Relaxed structures from a DFT study of CHC(O)O adsorbed on Ir(111)

They can include metastable forms and reference structures, such as a clean host or a free molecule. Learned potentials proposed many of the starting structures, and made any amorphous part.

A slab (C2HIr96O2), relaxed in rev-vdW-DF2 with the first 64 atoms held:
101
Lattice="10.9144 0 0 -5.4572 9.4522 0 0 0 27.5" pbc="T T F"
Ir 1.364 0.788 6
Ir 4.093 0.788 6
Ir 6.822 0.788 6
Ir 9.55 0.788 6
Ir 0 3.151 6
Ir 2.729 3.151 6
Ir 5.457 3.151 6
Ir 8.186 3.151 6
Ir -1.364 5.514 6
Ir 1.364 5.514 6
Ir 4.093 5.514 6
Ir 6.822 5.514 6
Ir -2.729 7.877 6
Ir 0 7.877 6
Ir 2.729 7.877 6
Ir 5.457 7.877 6
Ir 0 0 8.228
Ir 2.729 0 8.228
Ir 5.457 0 8.228
Ir 8.186 0 8.228
Ir -1.364 2.363 8.228
Ir 1.364 2.363 8.228
Ir 4.093 2.363 8.228
Ir 6.822 2.363 8.228
Ir -2.729 4.726 8.228
Ir 0 4.726 8.228
Ir 2.729 4.726 8.228
Ir 5.457 4.726 8.228
Ir -4.093 7.089 8.228
Ir -1.364 7.089 8.228
Ir 1.364 7.089 8.228
Ir 4.093 7.089 8.228
Ir 0 1.575 10.456
Ir 2.729 1.575 10.456
Ir 5.457 1.575 10.456
Ir 8.186 1.575 10.456
Ir -1.364 3.938 10.456
Ir 1.364 3.938 10.456
Ir 4.093 3.938 10.456
Ir 6.822 3.938 10.456
Ir -2.729 6.301 10.456
Ir 0 6.301 10.456
Ir 2.729 6.301 10.456
Ir 5.457 6.301 10.456
Ir -4.093 8.665 10.456
Ir -1.364 8.665 10.456
Ir 1.364 8.665 10.456
Ir 4.093 8.665 10.456
Ir 1.364 0.788 12.684
Ir 4.093 0.788 12.684
Ir 6.822 0.788 12.684
Ir 9.55 0.788 12.684
Ir 0 3.151 12.684
Ir 2.729 3.151 12.684
Ir 5.457 3.151 12.684
Ir 8.186 3.151 12.684
Ir -1.364 5.514 12.684
Ir 1.364 5.514 12.684
Ir 4.093 5.514 12.684
Ir 6.822 5.514 12.684
Ir -2.729 7.877 12.684
Ir 0 7.877 12.684
Ir 2.729 7.877 12.684
Ir 5.457 7.877 12.684
Ir -1.362 2.363 14.891
Ir 1.367 2.358 14.901
Ir 4.097 2.357 14.894
Ir 6.826 2.357 14.896
Ir -2.718 4.739 14.91
Ir 0.003 4.739 14.906
Ir 2.73 4.724 14.896
Ir 5.467 4.724 14.896
Ir -4.086 7.089 14.892
Ir -1.361 7.086 14.926
Ir 1.361 7.084 14.893
Ir 4.095 7.078 14.91
Ir -5.448 9.44 14.896
Ir -2.711 9.434 14.928
Ir -0.009 9.433 14.929
Ir 2.726 9.438 14.894
Ir 0.012 1.548 17.077
Ir 8.195 1.549 17.077
Ir 2.729 1.596 17.073
Ir 5.483 1.593 17.074
Ir -1.35 3.865 17.053
Ir 1.384 3.92 17.084
Ir 4.107 3.934 17.08
Ir 6.825 3.922 17.082
Ir 2.726 6.288 17.081
Ir 5.487 6.283 17.079
Ir -4.108 8.649 17.075
Ir 1.402 8.649 17.073
Ir -1.357 8.705 17.14
Ir 4.104 8.651 17.082
Ir -2.715 6.271 17.19
Ir 0.015 6.267 17.189
C -1.346 6.196 18.767
O -1.349 8.599 19.142
H -1.345 5.27 19.363
C -1.347 7.384 19.697
O -1.346 7.233 20.903

A slab (C2HIr96O2), relaxed in rev-vdW-DF2 with the first 64 atoms held:
101
Lattice="10.9144 0 0 -5.4572 9.4522 0 0 0 27.5" pbc="T T F"
Ir 1.364 0.788 6
Ir 4.093 0.788 6
Ir 6.822 0.788 6
Ir 9.55 0.788 6
Ir 0 3.151 6
Ir 2.729 3.151 6
Ir 5.457 3.151 6
Ir 8.186 3.151 6
Ir -1.364 5.514 6
Ir 1.364 5.514 6
Ir 4.093 5.514 6
Ir 6.822 5.514 6
Ir -2.729 7.877 6
Ir 0 7.877 6
Ir 2.729 7.877 6
Ir 5.457 7.877 6
Ir 0 0 8.228
Ir 2.729 0 8.228
Ir 5.457 0 8.228
Ir 8.186 0 8.228
Ir -1.364 2.363 8.228
Ir 1.364 2.363 8.228
Ir 4.093 2.363 8.228
Ir 6.822 2.363 8.228
Ir -2.729 4.726 8.228
Ir 0 4.726 8.228
Ir 2.729 4.726 8.228
Ir 5.457 4.726 8.228
Ir -4.093 7.089 8.228
Ir -1.364 7.089 8.228
Ir 1.364 7.089 8.228
Ir 4.093 7.089 8.228
Ir 0 1.575 10.456
Ir 2.729 1.575 10.456
Ir 5.457 1.575 10.456
Ir 8.186 1.575 10.456
Ir -1.364 3.938 10.456
Ir 1.364 3.938 10.456
Ir 4.093 3.938 10.456
Ir 6.822 3.938 10.456
Ir -2.729 6.301 10.456
Ir 0 6.301 10.456
Ir 2.729 6.301 10.456
Ir 5.457 6.301 10.456
Ir -4.093 8.665 10.456
Ir -1.364 8.665 10.456
Ir 1.364 8.665 10.456
Ir 4.093 8.665 10.456
Ir 1.364 0.788 12.684
Ir 4.093 0.788 12.684
Ir 6.822 0.788 12.684
Ir 9.55 0.788 12.684
Ir 0 3.151 12.684
Ir 2.729 3.151 12.684
Ir 5.457 3.151 12.684
Ir 8.186 3.151 12.684
Ir -1.364 5.514 12.684
Ir 1.364 5.514 12.684
Ir 4.093 5.514 12.684
Ir 6.822 5.514 12.684
Ir -2.729 7.877 12.684
Ir 0 7.877 12.684
Ir 2.729 7.877 12.684
Ir 5.457 7.877 12.684
Ir 5.46 0 14.891
Ir -1.363 2.361 14.896
Ir 1.374 2.361 14.896
Ir 4.104 2.376 14.91
Ir 6.825 2.375 14.906
Ir 0.002 4.715 14.91
Ir 2.736 4.725 14.892
Ir 5.461 4.723 14.926
Ir 8.182 4.72 14.893
Ir -1.367 7.075 14.894
Ir 1.373 7.077 14.896
Ir 4.111 7.071 14.928
Ir 6.812 7.07 14.93
Ir -5.453 9.447 14.894
Ir -2.724 9.446 14.896
Ir 2.731 9.447 14.901
Ir 5.472 1.502 17.053
Ir 0.014 1.57 17.08
Ir 2.732 1.559 17.082
Ir 8.206 1.557 17.084
Ir -1.367 3.925 17.081
Ir 1.394 3.92 17.079
Ir -2.69 6.286 17.073
Ir 0.011 6.288 17.082
Ir 2.714 6.286 17.075
Ir 5.464 6.341 17.14
Ir -1.355 8.638 17.077
Ir 1.377 8.637 17.077
Ir -4.067 8.682 17.074
Ir 4.094 8.685 17.073
Ir 4.107 3.908 17.189
Ir 6.837 3.903 17.19
C 5.476 3.833 18.767
O 5.473 6.236 19.142
H 5.474 2.906 19.363
C 5.477 5.021 19.697
O 5.482 4.87 20.903
